Relaxed structures from a DFT study of these cases:
- SiH2I2 adsorbed on a full inhibitor layer of aniline (bound by aniline → C6H6N* + ½ H2; 4.5 per nm²) on bare TiN(100)
- the reaction SiH2I2 → SiH2I* + I* at a full inhibitor layer of aniline (bound by aniline → C6H6N* + ½ H2; 4.5 per nm²) on bare TiN(100)
- SiH2I2 adsorbed on a full inhibitor layer of aniline (bound by aniline → C6H6N* + ½ H2; 4.5 per nm²), less one molecule per cell, on bare TiN(100)
- the reaction SiH2I2 → SiH2I* + I* at a full inhibitor layer of aniline (bound by aniline → C6H6N* + ½ H2; 4.5 per nm²), less one molecule per cell, on bare TiN(100)
- the reaction [C6H6N]* + SiH2I2 → I* + [C6H6N]SiH2I* at a full inhibitor layer of aniline (bound by aniline → C6H6N* + ½ H2; 4.5 per nm²), less one molecule per cell, on bare TiN(100)

They can include metastable forms and reference structures, such as a clean host or a free molecule. Learned potentials proposed many of the starting structures, and made any amorphous part.

A slab (C48H50I2N88SiTi80), relaxed in r2SCAN+rVV10 with the first 80 atoms held:
269
Lattice="13.3585 0 0 0 13.3585 0 0 0 30" pbc="T T F"
N 0 0 6
N 6.679 0 6
Ti 4.676 0.668 6
Ti 11.355 0.668 6
N 2.672 1.336 6
N 9.351 1.336 6
Ti 0.668 2.004 6
Ti 7.347 2.004 6
N 5.343 2.672 6
N 12.023 2.672 6
Ti 3.34 3.34 6
Ti 10.019 3.34 6
N 1.336 4.008 6
N 8.015 4.008 6
Ti 6.011 4.676 6
Ti 12.691 4.676 6
N 4.008 5.343 6
N 10.687 5.343 6
Ti 2.004 6.011 6
Ti 8.683 6.011 6
N 0 6.679 6
N 6.679 6.679 6
Ti 4.676 7.347 6
Ti 11.355 7.347 6
N 2.672 8.015 6
N 9.351 8.015 6
Ti 0.668 8.683 6
Ti 7.347 8.683 6
N 5.343 9.351 6
N 12.023 9.351 6
Ti 3.34 10.019 6
Ti 10.019 10.019 6
N 1.336 10.687 6
N 8.015 10.687 6
Ti 6.011 11.355 6
Ti 12.691 11.355 6
N 4.008 12.023 6
N 10.687 12.023 6
Ti 2.004 12.691 6
Ti 8.683 12.691 6
Ti 0 0 8.112
Ti 6.679 0 8.112
N 4.676 0.668 8.112
N 11.355 0.668 8.112
Ti 2.672 1.336 8.112
Ti 9.351 1.336 8.112
N 0.668 2.004 8.112
N 7.347 2.004 8.112
Ti 5.343 2.672 8.112
Ti 12.023 2.672 8.112
N 3.34 3.34 8.112
N 10.019 3.34 8.112
Ti 1.336 4.008 8.112
Ti 8.015 4.008 8.112
N 6.011 4.676 8.112
N 12.691 4.676 8.112
Ti 4.008 5.343 8.112
Ti 10.687 5.343 8.112
N 2.004 6.011 8.112
N 8.683 6.011 8.112
Ti 0 6.679 8.112
Ti 6.679 6.679 8.112
N 4.676 7.347 8.112
N 11.355 7.347 8.112
Ti 2.672 8.015 8.112
Ti 9.351 8.015 8.112
N 0.668 8.683 8.112
N 7.347 8.683 8.112
Ti 5.343 9.351 8.112
Ti 12.023 9.351 8.112
N 3.34 10.019 8.112
N 10.019 10.019 8.112
Ti 1.336 10.687 8.112
Ti 8.015 10.687 8.112
N 6.011 11.355 8.112
N 12.691 11.355 8.112
Ti 4.008 12.023 8.112
Ti 10.687 12.023 8.112
N 2.004 12.691 8.112
N 8.683 12.691 8.112
Ti 4.698 0.651 10.222
Ti 11.379 0.651 10.221
N 2.678 1.328 10.238
N 9.357 1.329 10.238
Ti 0.67 2.003 10.231
Ti 7.349 2.003 10.23
N 5.338 2.678 10.242
N 12.017 2.678 10.242
Ti 3.311 3.354 10.223
Ti 9.99 3.355 10.223
Ti 6.056 4.687 10.23
Ti 12.735 4.687 10.231
N 4.007 5.343 10.248
N 10.687 5.343 10.249
Ti 1.96 6.003 10.222
Ti 8.64 6.003 10.222
Ti 4.701 7.33 10.221
Ti 11.379 7.329 10.222
N 2.679 8.008 10.237
N 9.358 8.008 10.238
Ti 0.67 8.681 10.23
Ti 7.349 8.682 10.231
N 5.338 9.358 10.242
N 12.017 9.357 10.242
Ti 3.311 10.034 10.222
Ti 9.99 10.034 10.222
Ti 6.056 11.367 10.23
Ti 12.735 11.366 10.229
N 4.007 12.022 10.249
N 10.686 12.022 10.248
Ti 1.961 12.683 10.222
Ti 8.64 12.682 10.221
N 6.676 0.007 10.259
N 13.356 0.007 10.258
N 1.338 4.001 10.256
N 8.017 4.001 10.255
N 6.677 6.686 10.259
N 13.356 6.686 10.26
N 1.338 10.68 10.254
N 8.017 10.68 10.255
Ti 2.661 1.339 12.228
Ti 9.344 1.34 12.224
Ti 5.35 2.664 12.223
Ti 12.03 2.664 12.224
Ti 4.002 5.345 12.238
Ti 10.682 5.345 12.239
Ti 2.667 8.02 12.222
Ti 9.344 8.019 12.225
Ti 5.35 9.344 12.224
Ti 12.029 9.342 12.223
Ti 4.001 12.024 12.239
Ti 10.681 12.023 12.238
N 4.646 0.668 12.328
N 11.324 0.668 12.326
N 0.67 2.005 12.333
N 7.35 2.006 12.331
N 3.362 3.333 12.333
N 10.04 3.332 12.336
N 6.005 4.679 12.341
N 12.685 4.679 12.344
N 2.016 6.016 12.326
N 8.694 6.016 12.326
N 4.646 7.348 12.327
N 11.327 7.347 12.33
N 0.671 8.684 12.33
N 7.35 8.685 12.333
N 3.361 10.01 12.336
N 10.041 10.01 12.334
N 6.005 11.358 12.342
N 12.683 11.357 12.338
N 2.014 12.695 12.324
N 8.695 12.695 12.324
Ti 1.37 4.003 12.532
Ti 8.048 4.001 12.536
Ti 6.649 6.672 12.524
Ti 13.332 6.671 12.525
Ti 1.368 10.679 12.532
Ti 8.049 10.68 12.535
Ti 13.328 13.349 12.521
Ti 6.651 13.351 12.522
H 2.955 1.806 14.404
H 9.54 1.759 14.446
H 9.529 8.426 14.439
N 6.593 0.183 14.49
N 13.255 0.164 14.49
N 1.437 4.031 14.499
N 8.109 4.044 14.5
N 6.579 6.856 14.494
N 13.282 6.863 14.498
H 2.807 8.412 14.459
N 1.428 10.73 14.492
N 8.121 10.726 14.498
H 5.121 4.603 14.604
H 11.846 4.604 14.627
H 11.84 11.241 14.606
H 5.188 11.261 14.617
H 0.453 0.968 14.778
H 7.143 0.994 14.77
H 1.036 4.904 14.837
H 7.713 4.928 14.818
H 0.483 7.668 14.776
H 7.143 7.655 14.781
H 1.041 11.622 14.8
H 7.738 11.615 14.818
C 2.502 2.02 15.371
C 9.148 2.042 15.422
C 2.464 8.739 15.439
C 9.144 8.714 15.416
C 1.763 3.209 15.544
C 5.19 5.145 15.543
C 11.89 11.792 15.541
C 8.441 3.253 15.566
C 11.899 5.158 15.559
C 5.933 6.341 15.596
C 12.637 6.359 15.603
C 8.45 9.931 15.564
C 1.774 9.961 15.57
C 5.24 11.811 15.551
C 5.957 13.023 15.595
C 12.606 13.004 15.589
H 3.362 0.27 16.251
H 9.992 0.308 16.348
H 9.982 6.975 16.338
C 2.803 1.179 16.433
H 3.342 7.037 16.393
C 9.462 1.239 16.508
C 9.458 7.909 16.501
C 2.816 7.972 16.54
H 4.133 3.641 16.637
H 10.863 10.274 16.64
H 10.825 3.671 16.657
C 4.656 4.587 16.697
C 11.344 4.618 16.712
H 4.207 10.3 16.653
C 11.361 11.232 16.696
C 4.708 11.257 16.707
C 6.061 0.317 16.841
C 12.705 0.294 16.836
C 6.058 6.977 16.849
C 12.745 7.012 16.85
H 13.222 1.245 16.887
H 6.581 1.267 16.892
C 1.379 3.528 16.866
C 8.098 3.633 16.884
H 6.598 7.915 16.908
H 13.285 7.951 16.906
C 8.118 10.315 16.883
C 1.462 10.378 16.883
H 0.823 4.444 17.039
H 7.572 4.569 17.036
H 0.942 11.32 17.022
H 7.605 11.258 17.038
C 2.406 1.51 17.722
C 9.108 1.632 17.793
C 9.113 8.306 17.788
C 2.509 8.412 17.822
C 1.703 2.697 17.923
C 4.817 5.21 17.93
C 11.472 5.268 17.935
C 4.842 11.901 17.932
C 11.496 11.871 17.924
C 8.434 2.84 17.967
C 5.514 6.415 17.991
C 12.169 6.474 17.987
C 8.451 9.52 17.965
C 1.83 9.619 17.98
C 5.517 13.119 17.985
C 12.165 13.092 17.979
H 2.641 0.854 18.55
H 9.354 1.003 18.64
H 9.36 7.676 18.634
H 2.805 7.827 18.684
H 4.412 4.756 18.826
H 11.027 4.842 18.826
H 11.084 11.42 18.819
H 4.426 11.456 18.828
H 5.619 0.289 18.927
H 12.269 0.258 18.923
H 1.382 2.96 18.925
H 5.639 6.926 18.941
H 12.254 7.017 18.924
H 8.154 3.168 18.963
H 8.18 9.851 18.961
H 1.582 9.974 18.974
H 1.815 5.691 19.062
H 0.046 4.688 20.441
Si 1.302 5.462 20.424
I 0.886 7.621 21.488
I 2.977 4.192 21.674

A slab (C48H50I2N88SiTi80), relaxed in r2SCAN+rVV10 with the first 80 atoms held:
269
Lattice="13.3585 0 0 0 13.3585 0 0 0 30" pbc="T T F"
N 0 0 6
N 6.679 0 6
Ti 4.676 0.668 6
Ti 11.355 0.668 6
N 2.672 1.336 6
N 9.351 1.336 6
Ti 0.668 2.004 6
Ti 7.347 2.004 6
N 5.343 2.672 6
N 12.023 2.672 6
Ti 3.34 3.34 6
Ti 10.019 3.34 6
N 1.336 4.008 6
N 8.015 4.008 6
Ti 6.011 4.676 6
Ti 12.691 4.676 6
N 4.008 5.343 6
N 10.687 5.343 6
Ti 2.004 6.011 6
Ti 8.683 6.011 6
N 0 6.679 6
N 6.679 6.679 6
Ti 4.676 7.347 6
Ti 11.355 7.347 6
N 2.672 8.015 6
N 9.351 8.015 6
Ti 0.668 8.683 6
Ti 7.347 8.683 6
N 5.343 9.351 6
N 12.023 9.351 6
Ti 3.34 10.019 6
Ti 10.019 10.019 6
N 1.336 10.687 6
N 8.015 10.687 6
Ti 6.011 11.355 6
Ti 12.691 11.355 6
N 4.008 12.023 6
N 10.687 12.023 6
Ti 2.004 12.691 6
Ti 8.683 12.691 6
Ti 0 0 8.112
Ti 6.679 0 8.112
N 4.676 0.668 8.112
N 11.355 0.668 8.112
Ti 2.672 1.336 8.112
Ti 9.351 1.336 8.112
N 0.668 2.004 8.112
N 7.347 2.004 8.112
Ti 5.343 2.672 8.112
Ti 12.023 2.672 8.112
N 3.34 3.34 8.112
N 10.019 3.34 8.112
Ti 1.336 4.008 8.112
Ti 8.015 4.008 8.112
N 6.011 4.676 8.112
N 12.691 4.676 8.112
Ti 4.008 5.343 8.112
Ti 10.687 5.343 8.112
N 2.004 6.011 8.112
N 8.683 6.011 8.112
Ti 0 6.679 8.112
Ti 6.679 6.679 8.112
N 4.676 7.347 8.112
N 11.355 7.347 8.112
Ti 2.672 8.015 8.112
Ti 9.351 8.015 8.112
N 0.668 8.683 8.112
N 7.347 8.683 8.112
Ti 5.343 9.351 8.112
Ti 12.023 9.351 8.112
N 3.34 10.019 8.112
N 10.019 10.019 8.112
Ti 1.336 10.687 8.112
Ti 8.015 10.687 8.112
N 6.011 11.355 8.112
N 12.691 11.355 8.112
Ti 4.008 12.023 8.112
Ti 10.687 12.023 8.112
N 2.004 12.691 8.112
N 8.683 12.691 8.112
Ti 4.7 0.651 10.212
Ti 11.393 0.672 10.231
N 2.67 1.331 10.235
N 9.36 1.328 10.24
Ti 0.647 2.008 10.244
Ti 7.35 2.011 10.228
N 5.337 2.68 10.236
Ti 10.012 3.348 10.225
Ti 3.311 3.355 10.216
Ti 6.052 4.69 10.232
Ti 12.725 4.657 10.238
N 4.007 5.344 10.245
N 10.686 5.342 10.243
Ti 1.958 6.005 10.231
Ti 8.636 5.996 10.225
Ti 4.705 7.328 10.218
Ti 11.377 7.33 10.235
N 2.678 8.006 10.23
N 9.356 8.006 10.244
Ti 0.672 8.697 10.225
Ti 7.353 8.683 10.238
N 5.34 9.357 10.239
N 12.016 9.357 10.241
Ti 3.314 10.031 10.215
Ti 9.991 10.031 10.221
Ti 6.059 11.366 10.228
Ti 12.732 11.366 10.227
N 4.007 12.022 10.245
N 10.688 12.028 10.249
Ti 1.958 12.683 10.217
Ti 8.642 12.68 10.219
N 6.677 0.009 10.254
N 13.357 0.006 10.262
N 12.017 2.674 10.266
N 1.337 4.002 10.262
N 8.019 4 10.255
N 6.679 6.687 10.263
N 13.353 6.682 10.252
N 1.34 10.684 10.252
N 8.018 10.68 10.257
Ti 2.665 1.341 12.215
Ti 9.348 1.34 12.221
Ti 5.345 2.668 12.216
Ti 10.677 5.336 12.227
Ti 3.998 5.351 12.236
Ti 2.666 8.017 12.214
Ti 9.357 8.019 12.229
Ti 5.35 9.345 12.219
Ti 12.032 9.348 12.224
Ti 4 12.025 12.232
Ti 10.676 12.02 12.233
N 4.636 0.67 12.305
N 11.333 0.651 12.329
N 0.683 1.998 12.349
N 7.349 2.007 12.327
N 3.365 3.326 12.319
N 10.011 3.334 12.295
N 6.005 4.677 12.349
N 12.689 4.694 12.328
N 2.012 6.031 12.339
N 8.692 6.008 12.346
N 4.647 7.349 12.32
N 0.676 8.69 12.319
N 3.369 10.007 12.324
N 10.037 10.007 12.347
N 12.687 11.346 12.337
N 6 11.36 12.332
N 2.021 12.691 12.321
N 8.692 12.703 12.317
Ti 12.036 2.675 12.414
Ti 13.317 6.677 12.395
N 11.327 7.349 12.35
N 7.35 8.691 12.356
Ti 6.639 0 12.491
Ti 1.392 4.023 12.532
Ti 6.651 6.666 12.531
Ti 1.385 10.66 12.521
Ti 8.047 10.689 12.539
Ti 8.039 3.988 12.565
Ti 13.339 13.308 12.55
H 2.724 1.7 14.422
H 2.926 8.36 14.426
N 6.484 0.225 14.454
H 9.175 1.496 14.502
N 8.081 3.959 14.542
N 1.641 4.174 14.487
N 6.538 6.862 14.51
N 13.265 7.016 14.526
N 1.518 10.675 14.487
N 8.113 10.926 14.49
N 13.317 13.296 14.517
H 5.268 4.503 14.629
H 11.813 11.07 14.606
H 5.226 11.226 14.616
H 6.954 1.086 14.725
H 10.974 5.627 14.653
H 7.823 11.889 14.67
H 0.442 0.79 14.804
H 1.266 5.065 14.808
H 0.688 7.631 14.762
H 6.979 7.737 14.784
H 8.992 8.409 14.8
H 1.134 11.567 14.799
H 7.733 4.862 14.862
I 11.937 2.855 15.121
C 2.479 2.081 15.41
C 2.567 8.675 15.405
C 8.871 1.849 15.483
C 1.892 9.906 15.549
C 5.212 11.808 15.533
C 8.301 3.127 15.616
C 1.951 3.38 15.551
C 5.303 5.042 15.57
C 11.324 6.048 15.585
C 5.939 6.299 15.616
C 12.504 6.862 15.587
C 11.937 11.572 15.561
C 12.698 12.754 15.624
C 5.833 13.071 15.552
C 8.764 8.942 15.722
C 8.319 10.273 15.67
H 3.125 0.269 16.34
H 3.393 6.933 16.334
H 9.641 0.084 16.411
C 2.739 1.269 16.5
C 2.895 7.881 16.496
C 9.154 1.04 16.571
H 10.869 10.065 16.639
H 4.403 3.447 16.667
C 4.83 4.44 16.726
H 9.845 5.033 16.685
C 10.692 5.71 16.725
H 4.31 10.243 16.671
C 11.419 10.994 16.712
C 4.721 11.243 16.7
C 5.858 0.411 16.777
H 6.3 1.4 16.807
C 12.824 7.511 16.839
H 0.229 8.275 16.83
C 7.997 3.538 16.934
C 1.736 3.828 16.871
C 5.99 6.952 16.867
H 9.175 7.247 16.923
H 6.413 7.947 16.922
C 8.909 8.291 16.935
C 1.614 10.317 16.875
C 8.079 10.92 16.903
H 7.743 11.949 16.896
C 12.867 13.348 16.893
H 0.086 0.902 16.969
H 1.359 4.837 17.016
H 1.113 11.267 17.03
H 7.54 4.509 17.088
C 2.5 1.73 17.791
C 2.601 8.306 17.787
C 8.859 1.473 17.857
C 4.794 11.926 17.91
C 5.358 13.198 17.933
C 8.273 2.726 18.024
C 2.002 3.02 17.961
C 4.934 5.076 17.958
C 11.161 6.156 18.047
C 5.509 6.343 18.013
C 12.198 7.197 17.987
C 1.971 9.538 17.961
C 11.605 11.588 17.955
C 12.325 12.777 18.031
H 12.765 3.856 18.069
C 8.666 8.938 18.14
C 8.254 10.268 18.107
H 2.7 1.092 18.642
H 2.862 7.686 18.636
H 9.082 0.843 18.709
H 10.331 6.44 18.707
H 11.189 11.13 18.844
H 4.418 11.466 18.816
H 5.412 0.399 18.861
H 4.566 4.591 18.854
Si 11.792 4.559 18.917
H 12.475 7.7 18.907
H 8.017 3.079 19.017
H 1.819 3.403 18.96
H 5.576 6.874 18.957
H 1.74 9.895 18.959
H 8.052 10.803 19.029
H 12.479 13.264 18.988
H 8.769 8.411 19.081
H 10.62 3.728 19.256
I 12.904 5.178 21.02

A slab (C48H50I2N88SiTi80), relaxed in r2SCAN+rVV10 with the first 80 atoms held:
269
Lattice="13.3585 0 0 0 13.3585 0 0 0 30" pbc="T T F"
N 0 0 6
N 6.679 0 6
Ti 4.676 0.668 6
Ti 11.355 0.668 6
N 2.672 1.336 6
N 9.351 1.336 6
Ti 0.668 2.004 6
Ti 7.347 2.004 6
N 5.343 2.672 6
N 12.023 2.672 6
Ti 3.34 3.34 6
Ti 10.019 3.34 6
N 1.336 4.008 6
N 8.015 4.008 6
Ti 6.011 4.676 6
Ti 12.691 4.676 6
N 4.008 5.343 6
N 10.687 5.343 6
Ti 2.004 6.011 6
Ti 8.683 6.011 6
N 0 6.679 6
N 6.679 6.679 6
Ti 4.676 7.347 6
Ti 11.355 7.347 6
N 2.672 8.015 6
N 9.351 8.015 6
Ti 0.668 8.683 6
Ti 7.347 8.683 6
N 5.343 9.351 6
N 12.023 9.351 6
Ti 3.34 10.019 6
Ti 10.019 10.019 6
N 1.336 10.687 6
N 8.015 10.687 6
Ti 6.011 11.355 6
Ti 12.691 11.355 6
N 4.008 12.023 6
N 10.687 12.023 6
Ti 2.004 12.691 6
Ti 8.683 12.691 6
Ti 0 0 8.112
Ti 6.679 0 8.112
N 4.676 0.668 8.112
N 11.355 0.668 8.112
Ti 2.672 1.336 8.112
Ti 9.351 1.336 8.112
N 0.668 2.004 8.112
N 7.347 2.004 8.112
Ti 5.343 2.672 8.112
Ti 12.023 2.672 8.112
N 3.34 3.34 8.112
N 10.019 3.34 8.112
Ti 1.336 4.008 8.112
Ti 8.015 4.008 8.112
N 6.011 4.676 8.112
N 12.691 4.676 8.112
Ti 4.008 5.343 8.112
Ti 10.687 5.343 8.112
N 2.004 6.011 8.112
N 8.683 6.011 8.112
Ti 0 6.679 8.112
Ti 6.679 6.679 8.112
N 4.676 7.347 8.112
N 11.355 7.347 8.112
Ti 2.672 8.015 8.112
Ti 9.351 8.015 8.112
N 0.668 8.683 8.112
N 7.347 8.683 8.112
Ti 5.343 9.351 8.112
Ti 12.023 9.351 8.112
N 3.34 10.019 8.112
N 10.019 10.019 8.112
Ti 1.336 10.687 8.112
Ti 8.015 10.687 8.112
N 6.011 11.355 8.112
N 12.691 11.355 8.112
Ti 4.008 12.023 8.112
Ti 10.687 12.023 8.112
N 2.004 12.691 8.112
N 8.683 12.691 8.112
Ti 11.383 0.65 10.223
Ti 4.702 0.651 10.221
N 2.679 1.332 10.236
N 9.358 1.329 10.241
Ti 0.669 2 10.231
Ti 7.35 2.004 10.233
N 5.338 2.679 10.242
N 12.018 2.677 10.244
Ti 3.309 3.353 10.224
Ti 9.992 3.353 10.224
Ti 6.056 4.688 10.228
Ti 12.738 4.687 10.23
N 10.687 5.342 10.25
Ti 1.964 6.006 10.223
Ti 8.64 6.003 10.22
Ti 4.698 7.331 10.22
Ti 11.375 7.329 10.222
N 2.678 8.011 10.248
N 9.357 8.008 10.239
Ti 0.663 8.665 10.218
Ti 7.351 8.683 10.228
N 5.342 9.358 10.239
N 12.016 9.357 10.244
Ti 3.322 10.034 10.222
Ti 9.99 10.034 10.22
Ti 6.058 11.37 10.229
Ti 12.725 11.37 10.236
N 10.685 12.023 10.249
Ti 1.963 12.695 10.224
Ti 8.643 12.684 10.225
N -0.001 0.004 10.258
N 6.678 0.008 10.26
N 1.339 4.001 10.255
N 8.018 4.002 10.255
N 4.007 5.344 10.251
N 6.676 6.687 10.257
N 13.354 6.679 10.253
N 1.336 10.679 10.256
N 8.018 10.682 10.255
N 4.007 12.024 10.25
Ti 2.661 1.333 12.228
Ti 9.342 1.342 12.228
Ti 5.352 2.667 12.224
Ti 12.033 2.658 12.228
Ti 10.685 5.345 12.24
Ti 4 5.351 12.241
Ti 2.667 8.037 12.245
Ti 9.34 8.019 12.228
Ti 5.347 9.346 12.223
Ti 12.028 9.336 12.228
Ti 3.998 12.018 12.241
Ti 10.694 12.023 12.245
N 4.646 0.67 12.323
N 11.327 0.667 12.327
N 0.673 2.005 12.327
N 7.35 2.008 12.337
N 3.362 3.333 12.331
N 10.042 3.331 12.336
N 6.004 4.683 12.335
N 12.687 4.679 12.341
N 2.018 6.017 12.325
N 8.694 6.019 12.322
N 11.326 7.346 12.329
N 4.643 7.353 12.323
N 0.659 8.665 12.285
N 7.351 8.687 12.327
N 3.368 10.017 12.312
N 10.041 10.01 12.33
N 6.008 11.362 12.342
N 2.015 12.687 12.341
N 8.694 12.696 12.326
Ti 1.348 10.689 12.368
N 12.687 11.354 12.359
Ti 1.372 4.003 12.544
Ti 8.049 4.01 12.535
Ti 6.649 6.675 12.52
Ti 13.34 6.68 12.535
Ti 8.052 10.685 12.54
Ti 6.648 13.349 12.537
Ti 13.338 13.346 12.57
H 2.928 1.773 14.406
H 9.619 8.459 14.422
N 6.573 0.175 14.501
N 13.253 0.229 14.498
H 9.453 1.76 14.463
N 1.45 4.027 14.5
N 8.114 4.092 14.49
N 6.554 6.873 14.48
N 13.298 6.876 14.491
N 8.128 10.707 14.498
H 5.174 4.574 14.585
H 11.838 4.631 14.614
H 5.187 11.24 14.608
H 11.831 11.323 14.667
H 0.489 1.01 14.774
H 7.109 0.994 14.786
H 1.056 4.904 14.837
H 7.746 4.994 14.792
H 0.465 7.714 14.754
H 7.097 7.686 14.77
H 7.739 11.588 14.833
I 1.584 10.149 15.143
C 2.511 2.018 15.383
C 9.087 2.075 15.439
C 9.184 8.699 15.392
C 5.21 5.123 15.522
C 1.796 3.22 15.554
C 8.425 3.31 15.57
C 11.922 5.166 15.556
C 5.896 6.351 15.573
C 12.676 6.355 15.607
C 8.457 9.895 15.554
C 5.261 11.768 15.553
C 11.839 11.921 15.573
C 5.959 12.988 15.609
C 12.576 13.118 15.6
H 3.356 0.263 16.269
H 10.05 6.964 16.298
H 9.873 0.328 16.384
C 2.822 1.188 16.45
C 9.378 1.278 16.534
C 9.492 7.877 16.466
H 4.259 3.557 16.626
H 4.275 10.216 16.63
H 10.855 3.671 16.652
C 4.721 4.534 16.68
C 11.39 4.61 16.711
H 10.735 10.476 16.697
C 4.765 11.179 16.708
C 11.247 11.429 16.728
C 12.642 0.465 16.817
H 13.187 1.401 16.849
C 5.97 7.009 16.818
C 6.064 0.265 16.864
H 6.559 1.227 16.924
C 1.447 3.568 16.878
C 8.101 3.724 16.88
C 12.83 6.979 16.862
H 0.039 7.902 16.921
H 6.469 7.971 16.871
C 8.094 10.245 16.873
H 7.612 4.683 17.02
H 7.566 11.177 17.039
H 0.913 4.497 17.052
C 2.461 1.548 17.742
C 9.041 1.702 17.815
C 9.109 8.234 17.753
C 1.78 2.747 17.941
C 4.86 5.166 17.91
C 11.562 5.234 17.943
C 8.42 9.431 17.944
C 4.913 11.795 17.944
C 11.331 12.13 17.925
C 8.409 2.934 17.974
C 5.466 6.42 17.964
C 12.283 6.424 18.007
H 2.361 9.562 17.999
C 5.552 13.033 18.006
C 12.032 13.334 17.958
H 2.661 7.267 18.057
H 1.436 12.046 18.07
H 2.709 0.906 18.578
H 9.354 7.592 18.59
H 9.268 1.078 18.669
H 4.504 4.687 18.812
H 11.147 4.789 18.84
H 4.541 11.324 18.845
H 10.862 11.737 18.819
H 12.104 0.543 18.88
H 1.485 3.038 18.944
H 5.556 6.939 18.912
N 1.872 9.656 18.88
H 8.125 9.735 18.943
H 5.652 0.185 18.958
H 8.145 3.285 18.966
H 12.437 6.92 18.959
C 2.169 7.26 19.025
H 2.327 5.148 19.238
Si 1.259 11.207 19.265
C 1.715 8.46 19.579
C 1.979 6.064 19.697
H 13.241 11.1 19.778
C 1.088 8.432 20.831
C 1.339 6.032 20.931
I 2.468 12.323 21.132
H 0.756 9.353 21.295
H 1.193 5.094 21.452
C 0.902 7.226 21.493
H 0.416 7.226 22.462
